Relaxed surfaces of Sn2Hf5B8 (P-6m2)

Miller indices refer to the conventional cell with roughly a = 3.2 Å, c = 43.2 Å. A slab's termination, or an adsorbate's site, needn't be the most stable one. Unless it was free, the lattice is the bulk crystal's, which may come from another functional.

A (0001) slab (16 B, 10 Hf and 4 Sn atoms), relaxed in r2SCAN with the first 26 atoms held:
30
Lattice="3.1617 0 0 -1.5808 2.7381 0 0 0 55.4362" pbc="T T F"
Hf 0 0 13.019
B 1.581 0.913 14.695
B 0 1.825 14.706
Hf 0 0 16.438
B 1.581 0.913 18.171
B 0 1.825 18.174
Hf 0 0 19.909
B 1.581 0.913 21.645
B 0 1.825 21.646
Hf 0 0 23.378
B 1.581 0.913 25.121
B 0 1.825 25.117
Hf 0 0 26.799
Sn 0 1.825 29.238
Hf 0 0 31.676
B 1.581 0.913 33.355
B 0 1.825 33.359
Hf 0 0 35.097
B 1.581 0.913 36.831
B 0 1.825 36.829
Hf 0 0 38.566
B 1.581 0.913 40.305
B 0 1.825 40.302
Hf 0 0 42.037
B 1.581 0.913 43.781
B 0 1.825 43.769
Sn 0 1.825 7.637
Sn 0 1.825 10.576
Hf 0 0 45.445
Sn 0 1.825 48.054

A (10-18) slab (80 B, 50 Hf and 20 Sn atoms), relaxed in r2SCAN with the first 78 atoms held:
150
Lattice="3.1617 0 0 0 48.6818 0 0 0 29.7476" pbc="T T F"
Hf 1.581 4.635 11.735
B 0 6.598 11.703
B 0 2.673 11.769
Sn 0 15.056 11.876
Sn 1.581 21.716 12.166
Hf 0 36.057 12.237
B 1.581 38.024 12.206
B 1.581 34.1 12.273
B 1.581 10.103 12.446
Hf 0 12.02 12.39
B 1.581 26.249 12.405
Hf 0 24.342 12.467
Hf 0 0.305 12.62
B 1.581 2.263 12.585
B 1.581 47.023 12.653
Hf 1.581 31.727 13.122
B 0 33.688 13.087
Sn 0 17.77 13.244
B 0 29.766 13.156
Sn 0 42.111 13.244
B 0 5.774 13.331
Hf 1.581 7.735 13.297
B 0 9.702 13.267
Hf 1.581 44.699 13.526
B 0 46.609 13.466
B 1.581 37.199 13.835
Hf 0 39.112 13.777
B 1.581 25.438 14.041
Hf 0 27.395 14.005
B 1.581 29.353 13.97
B 1.581 5.366 14.148
B 1.581 1.441 14.214
Hf 0 3.403 14.181
Sn 1.581 13.824 14.321
Sn 0 20.484 14.611
B 0 32.868 14.718
Hf 1.581 34.825 14.683
B 0 36.792 14.651
Hf 1.581 10.788 14.836
B 0 8.871 14.892
Hf 1.581 23.11 14.912
B 0 25.017 14.851
B 0 1.031 15.03
B 0 45.791 15.098
Hf 1.581 47.755 15.065
B 1.581 32.456 15.533
B 1.581 28.534 15.601
Hf 0 30.495 15.567
Hf 0 6.503 15.743
B 1.581 8.47 15.712
Sn 1.581 16.538 15.689
Sn 1.581 40.879 15.689
B 1.581 4.542 15.777
B 1.581 45.377 15.911
Hf 0 43.467 15.971
Hf 1.581 37.88 16.222
B 0 35.967 16.28
B 0 28.121 16.415
B 0 24.206 16.486
Hf 1.581 26.163 16.45
Hf 1.581 2.171 16.626
B 0 4.134 16.593
B 0 0.209 16.659
Sn 0 12.592 16.767
Sn 1.581 19.252 17.056
Hf 0 33.593 17.128
B 1.581 35.56 17.097
B 1.581 31.635 17.164
B 1.581 7.639 17.337
Hf 0 9.556 17.281
B 1.581 23.785 17.296
Hf 0 21.878 17.357
B 1.581 44.559 17.543
Hf 0 46.523 17.51
B 1.581 48.481 17.475
B 0 27.302 18.046
Hf 1.581 29.263 18.012
B 0 31.224 17.978
Hf 0 14.249 7.425
B 1.581 12.581 7.687
Hf 1.581 10.143 8.447
B 0 12.102 8.36
B 0 8.318 8.559
Hf 0 41.376 8.836
Sn 1.581 16.303 8.996
B 1.581 39.71 9.072
B 1.581 7.82 9.197
Hf 0 5.847 9.308
B 1.581 4.022 9.423
B 0 39.223 9.747
Hf 1.581 37.25 9.819
B 0 35.42 9.917
B 0 11.318 9.999
Hf 1.581 13.263 9.98
B 0 3.507 10.062
Hf 1.581 1.548 10.2
Sn 1.581 43.496 10.339
B 0 48.37 10.294
B 1.581 34.914 10.561
Sn 1.581 18.976 10.736
Hf 0 32.935 10.694
B 1.581 10.913 10.809
B 1.581 31.107 10.81
B 1.581 6.998 10.878
Hf 0 8.963 10.901
B 1.581 47.864 10.913
Hf 0 46.008 11.093
B 0 30.586 11.445
B 0 38.428 11.381
Hf 1.581 40.377 11.358
Hf 1.581 28.606 11.593
B 0 26.736 11.71
B 0 7.149 18.033
Hf 1.581 5.293 18.158
B 0 3.306 18.302
Sn 0 39.573 18.284
Sn 0 15.242 18.375
Hf 1.581 42.228 18.379
B 0 44.135 18.365
Hf 0 24.927 18.849
B 1.581 34.681 18.815
Hf 0 36.546 18.763
B 1.581 2.785 18.938
B 1.581 22.98 18.946
B 1.581 26.895 18.869
Hf 0 0.954 19.055
B 1.581 47.655 19.189
Sn 1.581 11.306 19.301
B 0 34.173 19.452
Hf 1.581 32.338 19.553
Sn 0 17.94 19.746
B 0 22.55 19.749
B 0 30.378 19.685
Hf 1.581 20.623 19.769
B 0 47.142 19.831
Hf 1.581 45.305 19.938
B 0 43.332 20.049
B 1.581 29.86 20.323
Hf 0 28.038 20.442
B 1.581 26.066 20.552
B 1.581 42.785 20.682
Sn 1.581 13.962 20.824
Sn 1.581 38.378 20.803
Hf 0 41.08 20.904
B 0 25.556 21.185
Hf 1.581 23.733 21.311
B 0 21.781 21.421
B 1.581 21.261 22.059
Hf 0 19.571 22.337
Sn 1.581 16.867 22.393

A (10-17) slab (80 B, 50 Hf and 20 Sn atoms), relaxed in r2SCAN with the first 52 atoms held:
150
Lattice="3.1617 0 0 1.5808 47.5127 0 0 0 27.537" pbc="T T F"
B 3.162 31.362 11.541
B 3.162 4.233 11.551
Sn 1.581 12.323 12.125
Sn 3.162 18.99 12.072
B 3.162 23.528 12.078
Sn 1.581 39.413 12.098
B 1.581 43.917 12.089
Hf 1.581 21.627 12.237
Hf 3.162 42.012 12.247
B 1.581 3.868 12.387
B 1.581 30.992 12.376
Hf 3.162 1.909 12.521
Hf 3.162 29.036 12.511
B 1.581 27.08 12.646
B 3.162 47.464 12.655
Hf 1.581 9.318 12.795
Hf 1.581 36.445 12.785
B 3.162 7.406 12.949
B 3.162 34.537 12.941
Sn 1.581 15.104 13.351
B 3.162 26.709 13.48
B 1.581 47.097 13.491
Hf 1.581 24.755 13.616
Hf 3.162 45.143 13.627
B 1.581 7.048 13.789
B 3.162 22.802 13.752
B 1.581 34.173 13.778
B 1.581 43.184 13.761
Hf 3.162 5.085 13.921
Hf 3.162 32.21 13.91
B 1.581 30.257 14.047
B 1.581 3.129 14.056
Sn 3.162 11.219 14.63
Sn 1.581 17.885 14.577
B 1.581 22.424 14.583
Sn 3.162 38.308 14.604
B 3.162 42.812 14.594
Hf 3.162 20.522 14.742
Hf 1.581 40.908 14.752
B 3.162 2.763 14.892
B 3.162 29.888 14.881
Hf 1.581 0.804 15.026
Hf 1.581 27.932 15.016
B 3.162 25.975 15.151
B 1.581 46.359 15.161
Hf 3.162 8.213 15.3
Hf 3.162 35.341 15.29
B 1.581 33.433 15.447
B 1.581 6.301 15.455
Sn 3.162 14 15.856
B 1.581 25.604 15.985
B 3.162 45.992 15.996
Hf 3.162 31.141 7.601
Hf 1.581 11.257 7.653
Hf 1.581 38.437 7.726
B 1.581 29.379 7.761
B 1.581 1.941 7.933
B 3.162 36.763 8.038
B 3.162 9.638 8.074
Sn 1.581 17.647 8.147
B 3.162 1.745 8.388
B 3.162 28.917 8.422
Hf 1.581 26.979 8.649
B 1.581 36.327 8.743
Hf 3.162 47.219 8.659
B 1.581 9.211 8.783
B 3.162 25.15 8.845
B 1.581 45.422 8.885
Hf 3.162 7.252 8.958
Sn 3.162 13.449 9.006
B 1.581 32.447 9.035
Hf 3.162 34.417 8.952
Sn 3.162 40.629 9.093
B 1.581 5.437 9.167
Sn 1.581 20.356 9.215
B 1.581 24.668 9.478
B 3.162 44.974 9.529
Hf 3.162 22.831 9.745
Hf 1.581 43.145 9.776
B 3.162 5.008 9.86
B 3.162 32.075 9.858
Hf 1.581 3.048 9.996
B 3.162 1.034 10.136
B 3.162 28.175 10.141
Hf 1.581 30.15 10.055
Hf 3.162 10.465 10.311
Hf 3.162 37.578 10.287
B 1.581 8.506 10.445
B 1.581 35.65 10.439
Sn 3.162 16.263 10.516
B 1.581 0.671 10.971
B 1.581 27.803 10.968
Hf 3.162 25.873 11.159
Hf 1.581 46.241 11.168
B 3.162 8.145 11.275
B 1.581 23.919 11.255
B 3.162 35.271 11.258
B 3.162 44.277 11.267
Hf 1.581 33.308 11.399
Hf 1.581 6.197 11.473
Hf 3.162 23.638 16.067
Hf 1.581 44.037 16.141
B 3.162 5.929 16.296
B 1.581 21.697 16.267
B 3.162 33.083 16.286
B 3.162 42.084 16.281
Hf 1.581 3.961 16.372
Hf 1.581 31.103 16.368
B 3.162 2.028 16.567
B 3.162 29.161 16.564
B 3.162 21.313 17.093
B 1.581 41.687 17.1
Hf 1.581 19.391 17.213
Hf 3.162 39.797 17.228
Sn 3.162 16.695 17.341
Sn 1.581 37.157 17.253
B 1.581 1.656 17.394
Sn 1.581 10.012 17.413
B 1.581 28.789 17.396
Hf 3.162 26.782 17.541
Hf 1.581 47.193 17.483
B 1.581 24.822 17.678
B 3.162 45.264 17.683
Hf 1.581 6.983 17.863
Hf 1.581 34.184 17.873
B 3.162 5.126 18.024
B 3.162 32.335 17.997
B 3.162 24.385 18.368
Sn 1.581 12.935 18.455
B 1.581 44.893 18.506
Hf 1.581 22.567 18.591
Hf 3.162 42.911 18.595
B 1.581 4.658 18.678
B 1.581 31.888 18.653
B 3.162 20.621 18.803
B 1.581 40.997 18.84
Hf 3.162 2.847 18.892
Hf 3.162 30.105 18.879
B 1.581 0.905 19.107
B 1.581 28.07 19.147
B 1.581 20.128 19.466
B 3.162 40.51 19.506
B 3.162 27.876 19.609
B 3.162 0.448 19.771
Hf 3.162 18.46 19.837
Sn 3.162 36.101 19.833
Hf 1.581 38.797 19.804
Sn 3.162 8.802 19.907
Hf 3.162 46.2 19.939
Sn 1.581 15.763 20.006

A (10-16) slab (64 B, 40 Hf and 16 Sn atoms), relaxed in r2SCAN with the first 61 atoms held:
120
Lattice="3.1617 0 0 0 46.4758 0 0 0 28.8895" pbc="T T F"
B 0 38.108 12.007
B 1.581 30.639 12.112
Hf 1.581 36.155 12.245
B 0 7.772 12.252
B 1.581 0.303 12.356
Hf 0 13.236 12.365
Hf 0 28.695 12.353
Hf 1.581 5.823 12.491
B 0 34.212 12.486
B 1.581 11.335 12.623
Sn 0 19.044 12.609
B 1.581 26.752 12.594
Sn 1.581 42.282 12.609
Hf 0 44.885 12.617
B 0 3.875 12.731
B 1.581 33.889 13.34
B 0 26.419 13.444
B 0 11.023 13.48
Hf 1.581 39.356 13.454
B 1.581 3.554 13.585
Hf 0 31.942 13.58
Hf 1.581 9.07 13.718
Sn 0 21.887 13.683
Hf 1.581 24.529 13.706
B 0 37.459 13.713
Hf 0 1.61 13.826
B 1.581 29.996 13.82
B 0 7.124 13.958
Sn 1.581 15.233 14.096
B 1.581 46.137 14.065
B 1.581 37.14 14.568
B 0 29.671 14.673
B 1.581 6.804 14.813
Hf 0 35.187 14.806
Hf 1.581 12.268 14.926
Hf 1.581 27.727 14.914
B 0 45.81 14.918
B 1.581 33.245 15.048
Hf 0 4.855 15.052
B 0 10.367 15.184
Sn 1.581 18.076 15.17
B 0 25.785 15.156
Sn 0 41.314 15.17
Hf 1.581 43.917 15.178
B 1.581 2.907 15.292
B 0 32.921 15.901
B 1.581 10.055 16.042
B 1.581 25.451 16.005
Hf 0 38.388 16.015
B 0 2.586 16.146
Hf 1.581 30.974 16.141
Sn 1.581 20.919 16.244
Hf 0 8.102 16.279
Hf 0 23.561 16.267
B 1.581 36.491 16.274
Hf 1.581 0.642 16.387
B 0 29.028 16.381
B 1.581 6.156 16.519
B 0 45.169 16.627
Sn 0 14.265 16.657
B 0 36.172 17.13
B 1.581 13.043 7.803
B 0 12.89 8.279
Hf 1.581 10.858 8.622
B 0 39.234 8.924
B 0 9.082 8.963
B 1.581 39.066 9.39
B 1.581 8.68 9.646
Hf 0 37.017 9.704
Hf 1.581 14.162 9.798
Hf 0 6.747 9.952
B 1.581 35.218 10.02
B 0 12.269 10.054
B 1.581 4.945 10.262
B 0 34.814 10.711
B 0 4.501 10.947
B 1.581 11.957 10.905
Hf 0 40.311 10.937
Hf 1.581 32.87 11.045
B 1.581 38.411 11.143
Hf 0 10.03 11.205
Sn 0 16.301 11.204
Hf 1.581 2.547 11.305
B 1.581 8.067 11.396
B 0 31.075 11.378
B 0 0.717 11.615
B 1.581 28.712 17.241
B 0 5.737 17.26
Hf 1.581 34.184 17.325
Hf 0 11.329 17.44
Hf 0 26.75 17.434
B 1.581 44.835 17.493
Hf 1.581 3.916 17.587
B 1.581 24.825 17.736
B 0 32.278 17.683
Hf 0 42.942 17.698
Sn 1.581 40.313 17.847
B 0 1.951 17.942
Sn 0 16.98 18.118
B 1.581 31.845 18.374
B 1.581 1.51 18.629
B 0 24.484 18.579
Hf 1.581 37.428 18.556
Hf 0 30.019 18.679
Hf 1.581 22.57 18.801
Hf 0 46.161 18.922
B 1.581 28.073 19.009
Sn 0 19.908 19.124
Sn 1.581 13.127 19.33
B 1.581 44.194 19.264
B 0 27.631 19.692
B 0 43.709 19.943
Hf 1.581 25.832 20.006
B 0 23.891 20.308
Hf 1.581 42.023 20.325
Sn 0 39.29 20.49
Sn 1.581 15.903 20.701
B 1.581 23.448 21.01
Hf 0 21.824 21.501
Sn 1.581 19.107 21.82

A (10-15) slab (64 B, 40 Hf and 16 Sn atoms), relaxed in r2SCAN with the first 65 atoms held:
120
Lattice="3.1617 0 0 1.5808 45.5799 0 0 0 28.903" pbc="T T F"
Hf 1.581 8.097 11.712
Sn 1.581 14.271 11.742
B 1.581 32.308 11.681
B 1.581 2.582 11.889
Hf 1.581 26.792 11.858
B 3.162 6.167 12.061
Hf 3.162 0.654 12.239
B 3.162 24.866 12.208
Hf 3.162 37.497 12.358
B 3.162 32.033 12.551
B 3.162 44.302 12.587
Hf 1.581 11.358 12.739
Sn 1.581 17.17 12.655
B 1.581 35.618 12.723
B 1.581 5.896 12.932
Hf 1.581 30.103 12.9
B 3.162 9.475 13.103
B 1.581 24.581 13.075
B 3.162 28.173 13.25
Hf 3.162 3.963 13.281
Hf 3.162 22.709 13.442
B 1.581 44.024 13.457
B 1.581 2.032 13.63
Sn 1.581 20.069 13.568
B 3.162 35.348 13.595
Hf 3.162 42.149 13.823
Hf 1.581 33.412 13.942
B 1.581 9.211 13.976
Sn 1.581 39.549 13.961
B 1.581 27.896 14.119
Hf 3.162 7.274 14.323
B 3.162 31.486 14.293
Sn 3.162 13.449 14.354
B 3.162 1.76 14.501
Hf 3.162 25.97 14.469
B 1.581 5.345 14.673
B 1.581 24.044 14.82
Hf 3.162 45.412 14.85
Hf 1.581 36.675 14.97
B 1.581 31.21 15.163
B 1.581 43.48 15.199
Sn 3.162 16.348 15.267
B 3.162 34.796 15.335
Hf 3.162 10.535 15.35
B 3.162 5.073 15.544
Hf 3.162 29.281 15.512
B 1.581 8.652 15.714
B 3.162 23.758 15.687
Hf 1.581 3.141 15.892
B 1.581 27.351 15.861
Hf 1.581 21.886 16.054
B 3.162 43.202 16.068
B 3.162 1.21 16.241
Sn 3.162 19.247 16.18
B 1.581 34.525 16.207
Hf 1.581 41.326 16.435
B 3.162 8.389 16.588
Hf 3.162 32.589 16.554
Sn 3.162 38.727 16.573
B 3.162 27.074 16.731
Hf 1.581 6.452 16.935
B 1.581 30.663 16.904
Sn 1.581 12.627 16.966
B 1.581 0.937 17.112
Hf 1.581 25.147 17.081
B 1.581 37.043 7.801
B 3.162 10.971 8.216
B 3.162 36.911 8.29
B 1.581 10.833 8.69
Hf 1.581 34.914 8.755
Hf 3.162 8.804 9.117
B 3.162 33.159 9.193
B 1.581 7.031 9.545
Hf 1.581 38.248 9.732
B 1.581 32.804 9.898
B 3.162 36.39 10.098
Hf 3.162 12.173 10.16
B 3.162 6.663 10.253
Hf 3.162 30.895 10.315
B 1.581 44.991 10.297
B 1.581 10.285 10.483
Hf 1.581 4.743 10.701
B 1.581 29.116 10.721
B 3.162 44.82 10.781
B 1.581 36.134 10.972
Sn 3.162 40.435 10.984
B 3.162 2.958 11.124
Hf 1.581 42.922 11.247
B 3.162 10.008 11.348
B 3.162 28.703 11.424
Hf 3.162 34.23 11.382
B 3.162 4.546 17.37
Hf 1.581 44.568 17.414
B 3.162 23.235 17.457
Hf 3.162 35.895 17.541
B 3.162 30.288 17.668
B 3.162 42.667 17.82
Hf 1.581 9.734 17.912
B 1.581 4.137 18.076
Hf 1.581 28.487 18.094
Sn 1.581 15.428 18.247
B 1.581 22.938 18.318
Hf 3.162 2.323 18.475
Hf 3.162 21.04 18.641
B 3.162 26.557 18.554
B 1.581 42.392 18.687
B 1.581 0.402 18.912
Hf 3.162 40.512 19.005
Sn 1.581 18.396 19.098
B 1.581 26.153 19.267
Sn 1.581 37.871 19.329
B 3.162 0.025 19.617
Sn 3.162 11.645 19.697
Hf 3.162 24.367 19.675
Hf 3.162 43.85 19.966
B 1.581 22.441 20.079
B 3.162 22.033 20.802
Sn 3.162 14.503 20.888
Hf 1.581 20.43 21.369
Sn 3.162 17.737 21.84

A (10-14) slab (64 B, 40 Hf and 16 Sn atoms), relaxed in r2SCAN with the first 55 atoms held:
120
Lattice="3.1617 0 0 0 44.8337 0 0 0 28.1232" pbc="T T F"
B 1.581 38.389 11.795
Sn 0 20.187 11.915
B 0 27.61 11.903
B 1.581 31.206 11.868
Sn 0 42.604 11.915
B 0 5.579 12
B 1.581 9.168 11.963
Hf 0 14.39 12.337
Hf 0 36.476 12.254
Hf 1.581 25.762 12.379
Hf 1.581 3.675 12.462
Sn 0 23.134 12.658
B 1.581 34.574 12.716
B 0 8.948 12.849
B 1.581 12.531 12.81
B 0 30.98 12.752
B 0 1.767 12.922
Hf 0 39.794 13.09
Hf 1.581 29.077 13.214
Hf 1.581 7.039 13.309
B 0 34.349 13.601
B 1.581 37.939 13.564
B 0 12.319 13.698
B 0 27.175 13.676
B 1.581 1.54 13.806
B 0 5.132 13.77
Sn 1.581 16.571 13.828
Hf 1.581 32.443 14.062
Hf 1.581 10.405 14.157
Hf 0 44.523 14.281
B 0 37.72 14.45
B 0 30.537 14.523
B 0 8.499 14.618
Sn 1.581 19.518 14.571
B 1.581 26.941 14.558
Sn 1.581 41.935 14.571
B 1.581 4.91 14.655
Hf 1.581 35.807 14.909
Hf 1.581 13.721 14.992
Hf 0 25.093 15.034
Hf 0 3.006 15.117
Sn 1.581 22.465 15.313
B 1.581 30.312 15.407
B 0 33.905 15.371
B 1.581 8.279 15.504
B 0 11.862 15.465
B 1.581 1.098 15.577
Hf 1.581 39.125 15.745
Hf 0 28.409 15.869
Hf 0 6.37 15.964
B 0 37.27 16.219
B 1.581 26.506 16.331
B 1.581 33.681 16.256
B 1.581 4.463 16.425
B 1.581 11.65 16.353
B 1.581 13.695 7.82
Hf 1.581 8.263 8.113
B 0 13.6 8.331
B 0 6.566 8.565
B 1.581 39.156 8.597
Hf 1.581 11.671 8.901
Hf 1.581 33.669 8.865
B 0 39.047 9.098
B 1.581 6.214 9.288
B 0 9.782 9.324
B 0 31.965 9.314
Hf 1.581 15.025 9.68
Hf 1.581 37.107 9.655
Hf 0 4.344 9.848
B 1.581 31.611 10.036
B 0 35.197 10.069
B 1.581 9.56 10.191
B 0 13.185 10.155
B 1.581 2.541 10.333
Hf 1.581 40.455 10.467
Hf 0 29.733 10.611
Hf 0 7.701 10.71
Sn 0 17.308 10.84
B 1.581 34.976 10.938
B 0 38.607 10.91
B 0 2.178 11.038
B 1.581 12.962 11.03
B 1.581 5.787 11.119
B 1.581 27.928 11.124
Hf 0 11.057 11.519
Hf 0 33.11 11.458
Hf 1.581 0.412 11.649
B 0 0.878 16.477
Sn 0 15.878 16.621
Hf 0 31.727 16.741
Hf 0 9.783 16.754
Hf 1.581 43.85 16.892
B 1.581 37.071 17.102
B 0 4.151 17.22
B 0 26.271 17.223
B 1.581 29.842 17.238
B 1.581 7.868 17.345
Sn 0 41.257 17.338
Hf 0 35.189 17.501
Hf 0 13.054 17.613
Hf 1.581 2.372 17.729
Sn 0 18.768 17.656
Hf 1.581 24.391 17.658
B 0 7.727 17.84
B 0 29.525 17.997
B 1.581 33.265 18.096
B 0 0.443 18.3
Sn 0 21.787 18.292
Hf 0 38.487 18.375
Hf 1.581 27.762 18.495
B 0 33.134 18.592
B 1.581 0.044 19.031
B 0 25.865 19.009
Sn 1.581 15.018 19.355
Hf 0 43.249 19.608
B 1.581 25.506 19.755
Sn 1.581 40.554 20.086
Sn 1.581 17.988 20.345
Hf 0 23.951 20.434
Sn 1.581 21.291 21.064

A (10-13) slab (64 B, 40 Hf and 16 Sn atoms), relaxed in r2SCAN with the first 58 atoms held:
120
Lattice="3.1617 0 0 1.5808 44.2445 0 0 0 28.6348" pbc="T T F"
B 1.581 1.847 11.721
Sn 3.162 16.679 11.737
Hf 3.162 7.133 11.791
B 3.162 27.074 11.843
B 1.581 12.426 11.862
B 1.581 34.074 12.237
Sn 3.162 19.665 12.301
Hf 3.162 39.307 12.297
B 1.581 5.257 12.365
Hf 3.162 10.544 12.435
Hf 1.581 25.258 12.429
B 3.162 30.489 12.488
B 3.162 1.673 12.617
Sn 3.162 22.652 12.865
B 1.581 37.484 12.881
B 1.581 8.669 13.01
Hf 3.162 13.903 13.07
Hf 1.581 28.617 13.063
B 3.162 33.903 13.133
Hf 3.162 44.099 13.202
B 3.162 5.089 13.262
B 3.162 26.746 13.639
Sn 1.581 41.533 13.646
B 1.581 12.076 13.653
Hf 1.581 32.028 13.708
Hf 1.581 3.216 13.837
B 3.162 37.318 13.778
B 3.162 8.502 13.907
B 3.162 30.153 14.282
B 3.162 1.338 14.411
Sn 1.581 16.171 14.427
Hf 1.581 35.437 14.352
Hf 1.581 6.625 14.481
B 1.581 26.565 14.533
B 3.162 11.918 14.552
B 3.162 33.566 14.927
Sn 1.581 19.157 14.991
Hf 1.581 38.799 14.987
B 3.162 4.748 15.055
Hf 1.581 10.035 15.126
Hf 3.162 24.75 15.119
B 1.581 29.981 15.179
B 1.581 1.165 15.307
Sn 1.581 22.143 15.555
B 3.162 36.976 15.571
B 3.162 8.161 15.7
Hf 1.581 13.395 15.76
Hf 3.162 28.109 15.754
B 1.581 33.395 15.824
Hf 1.581 43.59 15.892
B 1.581 4.58 15.953
B 3.162 11.568 16.344
B 1.581 26.238 16.329
Sn 3.162 41.025 16.336
Hf 3.162 31.52 16.398
Hf 3.162 2.708 16.528
B 1.581 36.81 16.469
B 1.581 7.994 16.598
B 1.581 38.312 7.827
B 3.162 38.238 8.328
B 1.581 13.011 8.621
Hf 1.581 36.309 9.025
B 3.162 12.932 9.128
Hf 1.581 7.567 9.191
B 3.162 2.269 9.371
Hf 1.581 39.74 9.6
B 3.162 5.894 9.74
B 3.162 34.619 9.669
Hf 1.581 11.03 9.793
B 1.581 2.163 9.869
B 3.162 37.937 10.184
B 3.162 9.15 10.32
Hf 1.581 14.419 10.415
B 1.581 34.344 10.409
B 1.581 5.625 10.525
Hf 3.162 0.323 10.552
Sn 3.162 42.067 10.581
B 3.162 12.599 10.967
Hf 3.162 3.781 11.123
Hf 3.162 32.489 11.059
B 1.581 37.786 11.081
B 1.581 8.978 11.202
B 1.581 27.185 11.289
B 1.581 30.773 11.685
Hf 3.162 35.944 11.713
B 1.581 29.678 16.986
Hf 3.162 34.89 17.002
B 1.581 0.841 17.112
Hf 3.162 6.069 17.205
B 1.581 11.418 17.227
B 3.162 26.038 17.202
Sn 3.162 15.625 17.297
Hf 3.162 38.32 17.63
B 1.581 33.086 17.698
B 1.581 4.216 17.81
Hf 3.162 9.573 17.755
Hf 1.581 24.238 17.828
B 3.162 29.493 17.87
B 3.162 0.667 17.998
Sn 3.162 18.602 18.088
Hf 3.162 12.867 18.423
Hf 1.581 27.592 18.389
B 3.162 32.768 18.446
B 1.581 7.685 18.459
Sn 3.162 21.638 18.512
B 3.162 3.956 18.585
Hf 3.162 43.086 18.551
B 3.162 7.591 18.961
B 3.162 25.766 19.016
Hf 1.581 2.241 19.123
Hf 1.581 31.022 19.064
Sn 1.581 40.494 19.169
B 3.162 29.169 19.72
B 1.581 25.6 19.894
Sn 1.581 14.945 20.071
B 1.581 28.866 20.458
Hf 3.162 23.861 20.553
Sn 1.581 18.06 20.838
Hf 3.162 27.173 21.023
Sn 1.581 21.312 21.351

A (10-12) slab (64 B, 40 Hf and 16 Sn atoms), relaxed in r2SCAN with the first 49 atoms held:
120
Lattice="3.1617 0 0 0 43.8189 0 0 0 27.1468" pbc="T T F"
Hf 1.581 30.093 11.329
Hf 0 8.571 11.377
Sn 0 24.126 11.497
B 0 38.821 11.508
B 1.581 3.29 11.632
Hf 0 12.015 11.811
Hf 1.581 33.537 11.762
B 0 28.261 12.018
B 1.581 6.734 12.066
Hf 0 15.407 12.238
Hf 1.581 36.979 12.196
B 0 3.172 12.537
B 1.581 10.179 12.5
B 0 31.701 12.451
Hf 1.581 40.373 12.624
B 1.581 13.619 12.933
B 1.581 28.135 12.922
B 0 35.146 12.885
B 0 6.621 12.972
Hf 1.581 1.393 13.233
B 0 38.59 13.319
B 0 10.068 13.406
B 1.581 31.584 13.356
Sn 1.581 17.754 13.454
Hf 0 26.359 13.618
Hf 1.581 4.787 13.66
B 0 13.517 13.84
Sn 1.581 20.769 13.834
B 1.581 35.031 13.79
Sn 0 42.678 13.834
Hf 0 29.751 14.045
Hf 1.581 8.229 14.094
Sn 1.581 23.784 14.214
B 1.581 38.479 14.225
B 0 2.948 14.349
Hf 1.581 11.673 14.528
Hf 0 33.195 14.479
B 1.581 27.918 14.734
B 0 6.391 14.782
Hf 0 36.637 14.913
Hf 1.581 15.065 14.955
B 0 9.837 15.216
B 1.581 31.359 15.168
B 1.581 2.83 15.254
Hf 0 40.031 15.34
B 0 13.277 15.65
B 0 27.793 15.638
B 1.581 34.804 15.602
B 1.581 6.279 15.688
B 1.581 14.195 7.831
B 0 39.138 8.208
B 0 14.158 8.349
B 1.581 39.101 8.732
Hf 1.581 8.839 8.756
Hf 1.581 12.314 9.142
Hf 0 33.783 9.147
B 0 3.569 9.26
B 0 7.205 9.408
Hf 1.581 15.73 9.524
Hf 0 37.271 9.531
B 1.581 28.486 9.651
B 1.581 3.494 9.765
B 0 10.484 9.787
B 1.581 32.151 9.806
Hf 0 40.66 9.894
B 1.581 6.987 10.208
B 0 13.961 10.21
B 0 28.422 10.151
B 1.581 35.439 10.17
Sn 0 18.122 10.395
Hf 0 1.701 10.559
B 0 31.931 10.604
B 1.581 38.917 10.597
B 1.581 10.37 10.678
Sn 1.581 43.028 10.749
Hf 0 5.182 10.92
Hf 1.581 26.627 10.961
B 1.581 13.843 11.108
Sn 0 21.073 11.127
B 0 35.33 11.062
Hf 0 1.067 15.97
B 1.581 38.277 16.045
B 1.581 9.714 16.123
B 0 31.227 16.058
Hf 0 4.411 16.33
Sn 0 17.399 16.314
Hf 1.581 26.007 16.346
B 1.581 13.182 16.541
B 0 34.678 16.507
Sn 1.581 42.345 16.645
Hf 1.581 29.379 16.706
Hf 0 7.837 16.845
B 0 38.157 16.941
Sn 0 20.403 16.992
B 1.581 2.619 17.077
Hf 0 11.368 17.18
Sn 0 23.461 17.193
Hf 1.581 32.8 17.227
B 0 27.595 17.448
B 1.581 6.014 17.54
Hf 0 14.716 17.636
Hf 1.581 36.339 17.557
B 0 30.979 17.917
B 0 2.51 17.972
B 1.581 9.526 17.998
Hf 1.581 39.734 18.024
B 0 5.802 18.321
B 1.581 27.481 18.329
B 0 34.49 18.379
B 0 9.465 18.506
Hf 1.581 0.737 18.665
B 1.581 30.759 18.698
B 1.581 34.435 18.886
Hf 1.581 4.141 18.983
Sn 1.581 16.88 19.14
Hf 0 25.794 19.108
Hf 0 29.107 19.367
Sn 0 41.998 19.47
Sn 1.581 19.999 19.765
Sn 1.581 23.298 20.045
